Relaxed structures from a DFT study of OH on Se's site in free-standing monolayer GaSe

They can include metastable forms and reference structures, such as a clean host or a free molecule. Learned potentials proposed many of the starting structures, and made any amorphous part.

A slab (Ga72HOSe71, charge -1), relaxed in r2SCAN+rVV10:
145
Lattice="22.5035 0 0 -11.2517 19.4886 0 0 0 21" pbc="T T F"
Se 18.668 2.136 7.867
Se -1.896 5.527 7.887
Se -0.088 2.177 7.973
Se 14.973 2.171 8.04
Se 13.083 5.414 8.043
Se 16.844 5.427 7.993
Se -3.778 8.726 7.99
Se -0.001 8.686 8.046
Se 14.969 8.677 8.021
Se -5.642 11.945 8.023
Se -1.869 11.939 8.04
Se 7.458 2.163 8.134
Se 11.228 2.166 8.075
Se 1.823 5.363 8.118
Se 5.578 5.372 8.146
Se 9.328 5.403 8.101
Se 3.727 8.617 8.124
Se 7.465 8.635 8.111
Se 11.212 8.656 8.071
Se 1.887 11.914 8.074
Se 5.619 11.889 8.108
Se 9.355 11.898 8.09
Se 13.104 11.917 8.057
Se -7.504 15.178 8.056
Se -3.743 15.177 8.059
Se 0.015 15.169 8.068
Se 3.767 15.158 8.079
Se 7.515 15.156 8.097
Se 11.245 15.159 8.079
Se -9.368 18.435 8.149
Se -5.628 18.421 8.107
Se -1.874 18.416 8.087
Se 1.881 18.409 8.062
Se 5.637 18.398 8.052
Se 9.42 18.413 8.107
Se 3.689 2.164 8.2
Ga 20.467 3.341 9.048
Ga 16.897 3.244 9.14
Ga -3.762 6.535 9.109
Ga 11.261 0.003 9.234
Ga 15.017 0.009 9.204
Ga 18.766 0.049 9.168
Ga 13.113 3.251 9.213
Ga -0.052 6.504 9.206
Ga 11.217 6.487 9.229
Ga 14.978 6.501 9.17
Ga 1.858 9.746 9.24
Ga 9.343 9.73 9.249
Ga 13.101 9.744 9.205
Ga -1.888 9.762 9.18
Ga 16.851 9.773 9.168
Ga -3.755 13.005 9.196
Ga 0.007 13 9.219
Ga 3.75 12.997 9.247
Ga 11.236 12.994 9.233
Ga 14.99 13.009 9.201
Ga -9.379 16.243 9.235
Ga -5.623 16.247 9.232
Ga -1.866 16.247 9.229
Ga 1.891 16.249 9.229
Ga 5.638 16.253 9.237
Ga 0.002 0.114 9.256
Ga 9.354 3.235 9.261
Ga 3.677 6.435 9.289
Ga 7.449 6.468 9.281
Ga 5.592 9.716 9.273
Ga 7.491 12.99 9.257
Ga 9.388 16.255 9.258
Ga -7.485 19.486 9.344
Ga -3.751 19.483 9.277
Ga 1.744 3.188 9.354
Ga 5.58 3.22 9.353
Ga -1.739 3.462 11.448
Ga -3.793 6.567 11.541
Ga 15.056 0.022 11.635
Ga 18.841 0.082 11.603
Ga 0.739 3.258 11.592
Ga 13.169 3.251 11.643
Ga 17.003 3.256 11.578
Ga 14.982 6.496 11.599
Ga 13.106 9.736 11.636
Ga -1.896 9.768 11.613
Ga 16.85 9.773 11.597
Ga -3.746 12.992 11.627
Ga 15.004 12.984 11.631
Ga 0.174 0.012 11.707
Ga 11.293 0.002 11.666
Ga 9.388 3.224 11.69
Ga 3.627 6.353 11.72
Ga -0.066 6.548 11.656
Ga 7.437 6.457 11.713
Ga 11.223 6.483 11.661
Ga 1.861 9.746 11.67
Ga 5.578 9.698 11.705
Ga 9.343 9.725 11.68
Ga 0.014 12.998 11.651
Ga 3.759 13.006 11.678
Ga 7.496 12.995 11.689
Ga 11.238 12.983 11.664
Ga -5.594 16.223 11.663
Ga -1.848 16.239 11.66
Ga 13.163 16.173 11.659
Ga 1.908 16.255 11.661
Ga 5.664 16.277 11.667
Ga 9.42 16.277 11.689
Ga -3.721 19.473 11.711
Ga 3.841 0.028 11.778
Ga 5.559 3.168 11.786
O 0.653 1.629 12.672
Se 18.952 2.255 12.707
Se 16.877 5.432 12.717
Se -3.793 8.708 12.749
Se 11.307 2.167 12.822
Se 15.093 2.197 12.76
Se 1.681 5.281 12.81
Se 9.361 5.401 12.838
Se 13.127 5.42 12.795
Se -1.993 5.531 12.753
Se 3.686 8.593 12.833
Se -0.039 8.71 12.809
Se 11.24 8.654 12.815
Se 14.995 8.66 12.767
Se -5.629 11.912 12.784
Se -1.876 11.92 12.789
Se 1.881 11.921 12.826
Se 5.614 11.896 12.839
Se 9.369 11.896 12.835
Se 13.127 11.898 12.797
Se -7.467 15.115 12.819
Se -3.717 15.132 12.808
Se 11.267 15.137 12.837
Se 0.033 15.161 12.813
Se 3.785 15.183 12.825
Se 7.527 15.182 12.833
Se -9.294 18.29 12.845
Se -1.817 18.392 12.833
Se 1.935 18.423 12.811
Se 5.707 18.466 12.781
Se 9.449 18.485 12.801
Se 7.55 2.144 12.868
Se 5.568 5.381 12.885
Se 7.475 8.641 12.854
Se -5.549 18.331 12.873
Se 3.816 2.079 12.984
H 1.501 1.493 13.133

A slab (Ga72HOSe71, charge -1), relaxed in r2SCAN+rVV10:
145
Lattice="22.5035 0 0 -11.2517 19.4886 0 0 0 21" pbc="T T F"
Se 18.698 2.15 8.049
Se -1.888 5.472 8.048
Se 11.235 2.163 8.144
Se 14.972 2.167 8.139
Se 13.104 5.423 8.138
Se 16.863 5.424 8.125
Se -3.766 8.69 8.139
Se 14.984 8.68 8.138
Se -5.63 11.928 8.144
Se -0.09 2.219 8.205
Se 3.736 2.153 8.185
Se 7.491 2.161 8.159
Se 1.856 5.373 8.225
Se 5.602 5.411 8.192
Se 9.353 5.419 8.166
Se 3.743 8.636 8.211
Se 0.007 8.651 8.182
Se 7.485 8.665 8.19
Se 11.23 8.676 8.163
Se -1.864 11.907 8.162
Se 1.888 11.901 8.182
Se 5.63 11.909 8.208
Se 9.367 11.925 8.19
Se 13.112 11.93 8.165
Se -7.5 15.171 8.16
Se -3.737 15.153 8.159
Se 0.017 15.15 8.168
Se 3.766 15.154 8.182
Se 7.521 15.18 8.211
Se 11.244 15.183 8.192
Se -9.372 18.427 8.185
Se -5.612 18.4 8.167
Se -1.863 18.399 8.159
Se 1.885 18.4 8.162
Se 5.64 18.407 8.182
Se 9.404 18.446 8.225
Ga 11.263 0.002 9.313
Ga 15.012 0.013 9.317
Ga 18.755 0.07 9.329
Ga 5.612 3.235 9.332
Ga 9.368 3.245 9.312
Ga 16.886 3.239 9.272
Ga 13.112 3.253 9.299
Ga -3.736 6.496 9.272
Ga -0.058 6.463 9.329
Ga 7.48 6.492 9.34
Ga 11.239 6.502 9.311
Ga 14.996 6.502 9.286
Ga -1.88 9.733 9.317
Ga 9.363 9.754 9.339
Ga 13.117 9.755 9.311
Ga 16.867 9.757 9.299
Ga -7.501 13.004 9.312
Ga -3.745 12.984 9.313
Ga 0.008 12.984 9.33
Ga 11.246 13.016 9.34
Ga -5.614 16.234 9.318
Ga -1.862 16.234 9.319
Ga 1.888 16.241 9.33
Ga -9.37 16.262 9.332
Ga -7.487 19.482 9.342
Ga -3.738 19.484 9.318
Ga 0.021 0.087 9.365
Ga 1.812 3.189 9.365
Ga 20.435 3.362 9.414
Ga 3.715 6.463 9.376
Ga 1.865 9.735 9.35
Ga 5.61 9.736 9.361
Ga 3.749 12.995 9.351
Ga 7.502 13.013 9.361
Ga 5.631 16.257 9.35
Ga 9.389 16.291 9.376
Ga 11.276 0.002 11.745
Ga 15.024 0.022 11.749
Ga 9.386 3.243 11.743
Ga 16.89 3.247 11.707
Ga 13.116 3.252 11.728
Ga -3.742 6.489 11.707
Ga 11.242 6.501 11.742
Ga 14.993 6.503 11.715
Ga -1.882 9.718 11.749
Ga -5.633 9.754 11.728
Ga 13.119 9.753 11.742
Ga -7.49 12.989 11.743
Ga -3.738 12.973 11.745
Ga -5.595 16.217 11.749
Ga -1.853 16.229 11.75
Ga -3.713 19.477 11.749
Ga 0.194 0.083 11.795
Ga 18.784 0.102 11.769
Ga 1.902 3.041 11.795
Ga 5.657 3.226 11.761
Ga -0.071 6.422 11.769
Ga 3.686 6.413 11.809
Ga 7.48 6.49 11.771
Ga 1.86 9.721 11.778
Ga 5.603 9.725 11.793
Ga 9.364 9.753 11.77
Ga 0.009 12.979 11.762
Ga 3.75 12.995 11.782
Ga 7.509 13.025 11.793
Ga 11.248 13.016 11.771
Ga -9.34 16.228 11.761
Ga 1.894 16.242 11.762
Ga 5.64 16.268 11.779
Ga 9.417 16.341 11.809
Ga -7.436 19.453 11.779
Ga -1.737 3.172 11.867
O 0.772 1.721 12.681
H -0.108 2.23 12.701
Se 7.538 2.151 12.913
Se 11.254 2.167 12.903
Se 14.978 2.19 12.882
Se 18.682 2.217 12.941
Se 1.795 5.267 12.918
Se 5.619 5.387 12.936
Se 9.372 5.409 12.906
Se 13.118 5.422 12.886
Se 16.859 5.426 12.852
Se -1.954 5.453 12.941
Se -0.01 8.624 12.907
Se 3.724 8.616 12.94
Se -3.782 8.673 12.882
Se 7.497 8.656 12.936
Se 11.247 8.666 12.908
Se 14.992 8.668 12.886
Se -5.625 11.91 12.903
Se -1.868 11.892 12.908
Se 1.877 11.898 12.933
Se 5.627 11.911 12.937
Se 9.38 11.919 12.936
Se 13.13 11.918 12.906
Se -7.468 15.136 12.913
Se -3.722 15.136 12.907
Se 0.017 15.15 12.914
Se 3.763 15.165 12.933
Se 7.529 15.207 12.94
Se 11.273 15.179 12.936
Se -5.559 18.369 12.921
Se -1.841 18.395 12.907
Se 1.896 18.411 12.908
Se 5.655 18.436 12.907
Se 9.465 18.552 12.919
Se 3.849 2.117 12.951
Se -9.283 18.347 12.952

A slab (Ga72HOSe71, charge -1), relaxed in HSE06:
145
Lattice="22.6561 0 0 -11.328 19.6207 0 0 0 21" pbc="T T F"
Se 0.006 2.183 7.982
Se -1.891 5.525 8.087
Se -9.375 18.49 8.089
Se 3.788 2.17 8.16
Se 7.557 2.18 8.225
Se 11.333 2.182 8.245
Se 15.112 2.181 8.246
Se 18.877 2.177 8.191
Se 1.887 5.463 8.157
Se 5.668 5.451 8.208
Se 9.445 5.451 8.241
Se 13.22 5.45 8.248
Se 16.994 5.453 8.231
Se -3.781 8.73 8.237
Se 0.005 8.75 8.193
Se 3.779 8.723 8.218
Se 7.556 8.722 8.238
Se 15.107 8.724 8.249
Se -1.887 12 8.232
Se 1.894 12.004 8.225
Se 5.669 11.994 8.238
Se 9.443 11.993 8.244
Se 13.221 11.991 8.249
Se -7.545 15.251 8.239
Se -3.767 15.257 8.235
Se 0.006 15.265 8.239
Se 3.784 15.268 8.237
Se 7.557 15.267 8.243
Se 11.332 15.262 8.23
Se -5.635 18.52 8.2
Se -1.874 18.529 8.231
Se 1.898 18.535 8.24
Se 5.68 18.541 8.228
Se 9.436 18.53 8.188
Se 11.332 8.721 8.253
Se -5.663 11.991 8.251
Ga 0.079 0.02 9.213
Ga 1.834 3.238 9.244
Ga -1.83 3.328 9.214
Ga -0.012 6.547 9.32
Ga 3.757 6.524 9.346
Ga -7.552 19.607 9.326
Ga 18.926 0.025 9.406
Ga 5.641 3.261 9.351
Ga 9.436 3.266 9.389
Ga 13.228 3.266 9.398
Ga 17.025 3.265 9.381
Ga -3.744 6.528 9.367
Ga 7.544 6.535 9.38
Ga 11.332 6.537 9.399
Ga 15.118 6.537 9.394
Ga -5.657 9.811 9.404
Ga -1.88 9.813 9.375
Ga 1.886 9.816 9.365
Ga 5.659 9.809 9.382
Ga 9.44 9.815 9.396
Ga 13.222 9.814 9.404
Ga -7.547 13.086 9.404
Ga -3.771 13.083 9.396
Ga 0.004 13.082 9.386
Ga 3.779 13.089 9.384
Ga 7.555 13.093 9.392
Ga 11.332 13.093 9.392
Ga -9.434 16.383 9.368
Ga -5.658 16.355 9.379
Ga -1.884 16.352 9.389
Ga 1.897 16.356 9.389
Ga 5.672 16.376 9.388
Ga 9.453 16.382 9.378
Ga -3.772 19.616 9.373
Ga 0.009 19.619 9.391
Ga 3.802 19.615 9.39
H 20.893 1.163 10.997
Ga -0.216 0.374 11.601
Ga -1.67 2.901 11.605
Ga 1.668 3.141 11.706
Ga 5.582 3.255 11.807
Ga 9.416 3.263 11.845
Ga 17.067 3.262 11.84
Ga -3.679 6.446 11.829
Ga -0.048 6.492 11.781
Ga 3.723 6.476 11.802
Ga 7.531 6.528 11.836
Ga 15.13 6.533 11.849
Ga -1.879 9.792 11.831
Ga 1.874 9.792 11.82
Ga 5.646 9.792 11.838
Ga -0.001 13.074 11.842
Ga 3.773 13.078 11.839
Ga 7.556 13.098 11.848
Ga 11.335 13.106 11.847
Ga -5.675 16.366 11.836
Ga -1.894 16.353 11.846
Ga 1.892 16.353 11.846
Ga 5.67 16.373 11.846
Ga 9.47 16.419 11.836
Ga -9.473 16.481 11.83
Ga -7.618 19.602 11.788
Ga -3.799 19.617 11.828
Ga -0.003 19.618 11.846
Ga 3.799 19.614 11.848
Ga 18.914 0.019 11.861
Ga 13.234 3.264 11.853
Ga 11.331 6.535 11.855
Ga -5.643 9.794 11.858
Ga 9.437 9.815 11.852
Ga 13.226 9.816 11.86
Ga -7.556 13.107 11.859
Ga -3.775 13.081 11.852
O 0.077 2.223 12.217
Se 3.646 2.175 12.896
Se -1.818 5.296 12.909
Se 1.819 5.34 12.891
Se -9.541 18.667 12.911
Se 7.497 2.182 12.968
Se 11.32 2.181 12.993
Se 15.141 2.182 12.985
Se 18.978 2.205 12.972
Se 5.631 5.431 12.966
Se 9.427 5.447 12.993
Se 13.227 5.449 13.001
Se 17.026 5.447 12.978
Se -3.747 8.669 12.968
Se 0.002 8.683 12.956
Se 3.75 8.672 12.96
Se 7.542 8.711 12.99
Se 11.327 8.72 13.003
Se 15.113 8.716 13.006
Se -5.662 11.991 13.002
Se -1.886 11.978 12.991
Se 1.888 11.974 12.984
Se 5.661 11.982 12.987
Se 9.443 12 12.997
Se 13.216 12.001 13.006
Se -7.583 15.31 12.97
Se -3.785 15.267 12.994
Se -0.001 15.258 12.992
Se 3.78 15.256 12.991
Se 7.572 15.29 12.98
Se 11.34 15.291 12.976
Se -5.696 18.55 12.963
Se -1.902 18.537 12.991
Se 1.888 18.534 12.995
Se 5.662 18.528 13.018
Se 9.51 18.601 12.972

A slab (Ga72HOSe71, charge -1), relaxed in HSE06:
145
Lattice="22.6561 0 0 -11.328 19.6207 0 0 0 21" pbc="T T F"
Se 18.793 2.149 7.883
Se -1.912 5.565 7.895
Se -0.093 2.185 7.989
Se 16.955 5.463 8.004
Se 15.068 8.734 8.033
Se -3.804 8.785 8
Se -5.68 12.025 8.035
Se 11.302 2.178 8.093
Se 15.074 2.183 8.054
Se 1.834 5.404 8.123
Se 9.389 5.436 8.121
Se 13.169 5.448 8.059
Se -0.001 8.745 8.059
Se 3.754 8.673 8.14
Se 7.514 8.689 8.13
Se 11.286 8.712 8.087
Se -1.881 12.02 8.051
Se 1.902 11.994 8.088
Se 5.659 11.967 8.124
Se 9.418 11.977 8.107
Se 13.192 11.996 8.071
Se -7.552 15.279 8.072
Se -3.766 15.28 8.073
Se 0.017 15.272 8.083
Se 3.795 15.26 8.095
Se 7.568 15.257 8.114
Se 11.323 15.261 8.097
Se -5.666 18.546 8.133
Se -1.887 18.54 8.107
Se 1.896 18.532 8.08
Se 5.678 18.522 8.069
Se 9.485 18.536 8.122
Se 3.709 2.177 8.232
Se 7.505 2.175 8.162
Se 5.614 5.401 8.175
Se -9.424 18.557 8.169
Ga 17.009 3.266 9.147
Ga 20.605 3.365 9.053
Ga -3.79 6.579 9.112
Ga 11.339 0.001 9.246
Ga 15.12 0.008 9.214
Ga 18.896 0.048 9.179
Ga 13.201 3.27 9.223
Ga -0.054 6.546 9.209
Ga 11.291 6.528 9.24
Ga 15.077 6.544 9.176
Ga -1.902 9.828 9.184
Ga 1.871 9.81 9.246
Ga 13.189 9.808 9.212
Ga 16.964 9.838 9.171
Ga -3.779 13.092 9.201
Ga 0.008 13.087 9.225
Ga 11.313 13.08 9.242
Ga 15.092 13.095 9.208
Ga -9.439 16.351 9.246
Ga -5.659 16.354 9.242
Ga -1.876 16.356 9.239
Ga 1.906 16.358 9.238
Ga 5.679 16.361 9.247
Ga 0.005 0.105 9.265
Ga 9.417 3.254 9.276
Ga 3.698 6.477 9.3
Ga 7.498 6.508 9.297
Ga 5.63 9.78 9.284
Ga 9.405 9.793 9.259
Ga 3.777 13.083 9.256
Ga 7.543 13.076 9.267
Ga 9.453 16.364 9.268
Ga -3.775 19.613 9.296
Ga 1.744 3.22 9.359
Ga 5.614 3.236 9.382
Ga -7.535 19.617 9.37
Ga -1.765 3.503 11.48
Ga 18.974 0.084 11.639
Ga 0.73 3.29 11.618
Ga 17.114 3.281 11.609
Ga 15.082 6.54 11.63
Ga 18.832 6.615 11.568
Ga -1.91 9.833 11.641
Ga 16.963 9.839 11.625
Ga 0.192 0.002 11.74
Ga 11.373 -0.001 11.703
Ga 15.162 0.022 11.669
Ga 9.455 3.243 11.73
Ga 13.257 3.271 11.677
Ga 11.298 6.525 11.696
Ga -0.072 6.59 11.686
Ga 1.873 9.81 11.701
Ga 5.617 9.763 11.741
Ga 9.406 9.789 11.715
Ga 13.194 9.8 11.668
Ga -3.769 13.076 11.657
Ga 0.015 13.084 11.682
Ga 3.785 13.092 11.711
Ga 7.548 13.082 11.724
Ga 11.315 13.069 11.698
Ga 15.106 13.069 11.663
Ga -9.401 16.28 11.695
Ga -5.626 16.324 11.697
Ga -1.857 16.345 11.695
Ga 1.924 16.363 11.695
Ga 5.705 16.386 11.701
Ga 9.485 16.387 11.724
Ga 3.881 0.019 11.83
Ga 5.596 3.176 11.841
Ga 3.647 6.397 11.756
Ga 7.486 6.497 11.753
Ga -3.739 19.6 11.754
O 0.693 1.635 12.665
Se 19.074 2.275 12.732
Se 16.99 5.471 12.741
Se 15.195 2.211 12.787
Se 1.684 5.325 12.839
Se 13.217 5.455 12.82
Se -2.015 5.58 12.782
Se 11.317 8.711 12.842
Se 15.096 8.719 12.791
Se -3.822 8.77 12.77
Se -0.042 8.769 12.83
Se -5.666 11.991 12.807
Se -1.888 11.998 12.813
Se 13.217 11.976 12.824
Se -7.515 15.212 12.847
Se -3.737 15.227 12.836
Se 0.036 15.26 12.84
Se 1.952 18.545 12.839
Se 5.75 18.591 12.808
Se 9.52 18.611 12.829
Se 7.611 2.153 12.905
Se 11.387 2.178 12.853
Se 5.6 5.415 12.916
Se 9.425 5.435 12.87
Se 3.711 8.653 12.86
Se 7.525 8.698 12.884
Se 1.893 12 12.851
Se 5.654 11.977 12.867
Se 9.433 11.975 12.862
Se 11.345 15.238 12.864
Se 3.813 15.284 12.852
Se 7.58 15.284 12.861
Se -9.35 18.407 12.882
Se -5.574 18.44 12.908
Se -1.822 18.511 12.865
H 1.543 1.515 13.117
Se 3.879 2.061 13.065

A slab (Ga72HOSe71, charge -2, net moment 1 μB), relaxed in r2SCAN+rVV10:
145
Lattice="22.5035 0 0 -11.2517 19.4886 0 0 0 21" pbc="T T F"
Se 0.004 2.168 7.968
Se -1.866 5.489 8.042
Se -9.305 18.376 8.044
Se 3.77 2.148 8.101
Se 18.732 2.195 8.084
Se 1.871 5.438 8.101
Se 9.393 18.372 8.086
Se 7.506 2.168 8.195
Se 11.256 2.166 8.212
Se 15.007 2.158 8.218
Se 5.63 5.415 8.168
Se 9.378 5.413 8.211
Se 13.129 5.41 8.212
Se 16.872 5.42 8.183
Se -3.757 8.671 8.192
Se 0.009 8.696 8.154
Se 3.755 8.664 8.193
Se 7.502 8.663 8.21
Se 11.251 8.661 8.218
Se 15 8.663 8.205
Se -5.626 11.91 8.203
Se -1.875 11.921 8.187
Se 1.884 11.924 8.191
Se 5.629 11.913 8.213
Se 9.374 11.913 8.213
Se 13.128 11.906 8.206
Se -7.496 15.147 8.194
Se 11.255 15.149 8.181
Se -3.741 15.152 8.189
Se 0.005 15.161 8.201
Se 3.762 15.162 8.21
Se 7.498 15.166 8.216
Se -5.591 18.396 8.153
Se -1.858 18.406 8.192
Se 1.884 18.413 8.209
Se 5.678 18.436 8.17
Ga 0.026 0.019 9.194
Ga 1.836 3.225 9.214
Ga -1.847 3.261 9.193
Ga 5.59 3.237 9.319
Ga 16.919 3.234 9.333
Ga -3.711 6.47 9.311
Ga -0.016 6.501 9.269
Ga 3.724 6.471 9.318
Ga -1.868 9.747 9.333
Ga 1.875 9.754 9.338
Ga -5.62 16.246 9.334
Ga -9.379 16.287 9.311
Ga 5.633 16.348 9.329
Ga 9.385 16.28 9.332
Ga 3.847 19.44 9.329
Ga -7.503 19.472 9.27
Ga -3.743 19.482 9.339
Ga 9.376 3.24 9.368
Ga 13.145 3.234 9.373
Ga 7.489 6.489 9.354
Ga 11.257 6.49 9.37
Ga 15.015 6.492 9.356
Ga -5.621 9.743 9.364
Ga 5.619 9.747 9.367
Ga 13.132 9.746 9.369
Ga 9.374 9.751 9.371
Ga -7.499 12.996 9.365
Ga -3.747 12.993 9.353
Ga 0.004 12.995 9.352
Ga 3.753 13.011 9.361
Ga 7.498 13.016 9.372
Ga 11.255 13.007 9.356
Ga -1.871 16.243 9.353
Ga 1.891 16.249 9.354
Ga 0.018 19.481 9.361
Ga 19.213 0.265 9.522
H 20.582 1.056 10.236
Ga -0.049 0.274 11.609
Ga -1.662 3.068 11.609
Ga 1.607 3.093 11.646
Ga -3.675 6.419 11.75
Ga -0.027 6.46 11.708
Ga -7.544 19.483 11.709
Ga 7.483 0 11.77
Ga 11.247 -0.002 11.792
Ga 5.53 3.224 11.752
Ga 9.357 3.232 11.801
Ga 13.151 3.231 11.804
Ga 16.974 3.22 11.767
Ga 3.682 6.425 11.751
Ga 7.474 6.48 11.786
Ga 11.254 6.489 11.803
Ga 15.026 6.483 11.787
Ga -5.606 9.732 11.796
Ga -1.871 9.727 11.765
Ga 1.867 9.729 11.769
Ga 5.602 9.734 11.8
Ga 9.371 9.749 11.803
Ga 13.133 9.747 11.801
Ga -7.502 13.015 11.796
Ga -3.752 12.991 11.786
Ga 0 12.986 11.786
Ga 3.747 12.988 11.791
Ga 7.499 13.023 11.804
Ga 11.253 13.02 11.787
Ga -1.88 16.243 11.786
Ga 1.879 16.242 11.788
Ga -9.406 16.343 11.75
Ga -5.638 16.253 11.766
Ga 5.622 16.263 11.769
Ga 9.401 16.335 11.767
Ga 7.423 19.443 11.833
Ga 3.768 19.473 11.769
O -0.024 2.152 12.134
Se 3.6 2.159 12.84
Se 1.795 5.286 12.839
Se 7.444 2.164 12.92
Se 15.053 2.159 12.925
Se 18.89 2.176 12.888
Se -1.812 5.298 12.871
Se 5.582 5.388 12.916
Se 9.361 5.409 12.947
Se 16.915 5.399 12.914
Se -3.726 8.615 12.912
Se -0.001 8.624 12.902
Se 3.721 8.613 12.92
Se 7.489 8.65 12.947
Se 15.012 8.655 12.95
Se -5.624 11.91 12.947
Se -1.877 11.896 12.935
Se 1.87 11.892 12.942
Se 13.126 11.921 12.949
Se -7.529 15.202 12.912
Se -3.763 15.162 12.935
Se -0.005 15.154 12.941
Se 3.751 15.15 12.944
Se 7.521 15.205 12.927
Se 11.259 15.197 12.917
Se -5.659 18.423 12.905
Se -1.893 18.41 12.942
Se 1.869 18.41 12.945
Se -9.445 18.518 12.871
Se 9.455 18.518 12.886
Se 11.249 2.162 12.957
Se 13.14 5.409 12.952
Se 11.251 8.661 12.956
Se 5.622 11.908 12.955
Se 9.379 11.922 12.951
Se 5.572 18.374 13.032

A slab (Ga72HOSe71, charge -2, net moment 1 μB), relaxed in r2SCAN+rVV10:
145
Lattice="22.5035 0 0 -11.2517 19.4886 0 0 0 21" pbc="T T F"
Se 0.009 2.168 7.999
Se 3.766 2.149 8.132
Se 1.87 5.433 8.133
Se -1.875 5.487 8.065
Se -9.315 18.369 8.067
Se 7.506 2.167 8.207
Se 11.26 2.166 8.226
Se 15.013 2.164 8.237
Se 18.751 2.157 8.165
Se 5.63 5.414 8.187
Se 9.38 5.413 8.221
Se 13.133 5.412 8.226
Se 16.881 5.415 8.206
Se -3.755 8.668 8.216
Se 0.009 8.687 8.177
Se 3.755 8.662 8.207
Se 7.504 8.662 8.221
Se 11.256 8.662 8.229
Se 15.006 8.661 8.218
Se -5.622 11.91 8.22
Se -1.872 11.919 8.207
Se 1.886 11.923 8.209
Se 5.632 11.914 8.227
Se 9.379 11.913 8.226
Se 13.13 11.911 8.219
Se -7.497 15.149 8.216
Se -3.74 15.154 8.206
Se 0.011 15.162 8.219
Se 3.763 15.163 8.227
Se 7.507 15.165 8.236
Se 11.256 15.158 8.206
Se -5.599 18.398 8.177
Se -1.858 18.406 8.209
Se 1.888 18.411 8.227
Se 5.643 18.414 8.21
Se 9.368 18.406 8.168
Ga 0.071 0.015 9.229
Ga -1.825 3.308 9.227
Ga 1.836 3.224 9.253
Ga 5.595 3.237 9.339
Ga -0.013 6.497 9.308
Ga 3.726 6.473 9.339
Ga -7.507 19.476 9.306
Ga 11.262 -0.001 9.38
Ga 18.8 0.028 9.395
Ga 9.374 3.243 9.379
Ga 13.141 3.243 9.391
Ga 16.923 3.242 9.37
Ga -3.714 6.477 9.355
Ga 7.491 6.488 9.366
Ga 11.257 6.492 9.383
Ga 15.02 6.492 9.374
Ga -5.62 9.745 9.385
Ga -1.866 9.745 9.358
Ga 1.875 9.748 9.358
Ga 5.621 9.742 9.379
Ga 9.377 9.748 9.383
Ga 13.137 9.748 9.38
Ga -7.496 12.995 9.384
Ga -3.745 12.994 9.372
Ga 0.005 12.993 9.372
Ga 3.756 12.999 9.38
Ga 7.505 13.005 9.391
Ga 11.259 13.007 9.374
Ga -5.62 16.245 9.357
Ga -1.871 16.242 9.371
Ga 1.887 16.245 9.382
Ga -9.375 16.28 9.353
Ga 5.637 16.269 9.388
Ga 9.395 16.28 9.371
Ga -3.747 19.485 9.357
Ga 3.782 19.481 9.388
H 20.755 1.151 10.936
Ga -0.187 0.361 11.606
Ga -1.651 2.869 11.595
Ga 1.652 3.117 11.692
Ga -0.051 6.439 11.749
Ga -7.569 19.474 11.747
Ga 7.48 -0.001 11.788
Ga 11.251 -0.001 11.812
Ga 18.798 0.025 11.823
Ga 5.541 3.225 11.772
Ga 9.355 3.236 11.813
Ga 13.147 3.237 11.824
Ga 16.962 3.23 11.805
Ga -3.645 6.402 11.795
Ga 3.688 6.431 11.772
Ga 7.479 6.482 11.799
Ga 11.257 6.492 11.816
Ga 15.031 6.488 11.805
Ga -5.598 9.731 11.817
Ga -1.869 9.723 11.79
Ga 1.864 9.723 11.789
Ga 5.605 9.728 11.813
Ga 9.377 9.748 11.816
Ga 13.137 9.748 11.813
Ga -7.497 13.019 11.816
Ga -3.749 12.991 11.805
Ga 0.002 12.985 11.806
Ga 3.751 12.989 11.812
Ga 7.503 13.013 11.824
Ga 11.26 13.018 11.805
Ga -1.879 16.243 11.805
Ga 1.882 16.242 11.816
Ga -5.639 16.253 11.789
Ga 5.638 16.268 11.823
Ga 9.403 16.319 11.806
Ga -9.404 16.371 11.793
Ga 3.783 19.482 11.823
O 0.076 2.199 12.235
Se 3.626 2.158 12.872
Se 7.451 2.164 12.938
Se -1.81 5.265 12.892
Se 1.807 5.305 12.872
Se 5.591 5.392 12.932
Se 16.912 5.408 12.94
Se -3.723 8.613 12.935
Se 0.001 8.623 12.924
Se 3.725 8.615 12.938
Se -7.528 15.203 12.935
Se 11.265 15.188 12.942
Se -5.658 18.423 12.923
Se -9.466 18.531 12.894
Se 11.246 2.164 12.97
Se 15.04 2.168 12.96
Se 18.851 2.187 12.957
Se 9.365 5.411 12.96
Se 13.14 5.414 12.967
Se 7.495 8.65 12.96
Se 11.255 8.661 12.97
Se 15.014 8.658 12.965
Se -5.62 11.911 12.966
Se -1.874 11.897 12.954
Se 1.875 11.893 12.958
Se 5.623 11.902 12.969
Se 9.385 11.918 12.967
Se 13.131 11.919 12.965
Se -3.759 15.162 12.954
Se -0.003 15.155 12.961
Se 3.757 15.154 12.968
Se 7.523 15.186 12.961
Se -1.888 18.412 12.957
Se 1.877 18.411 12.968
Se 5.63 18.405 13.001
Se 9.448 18.478 12.954
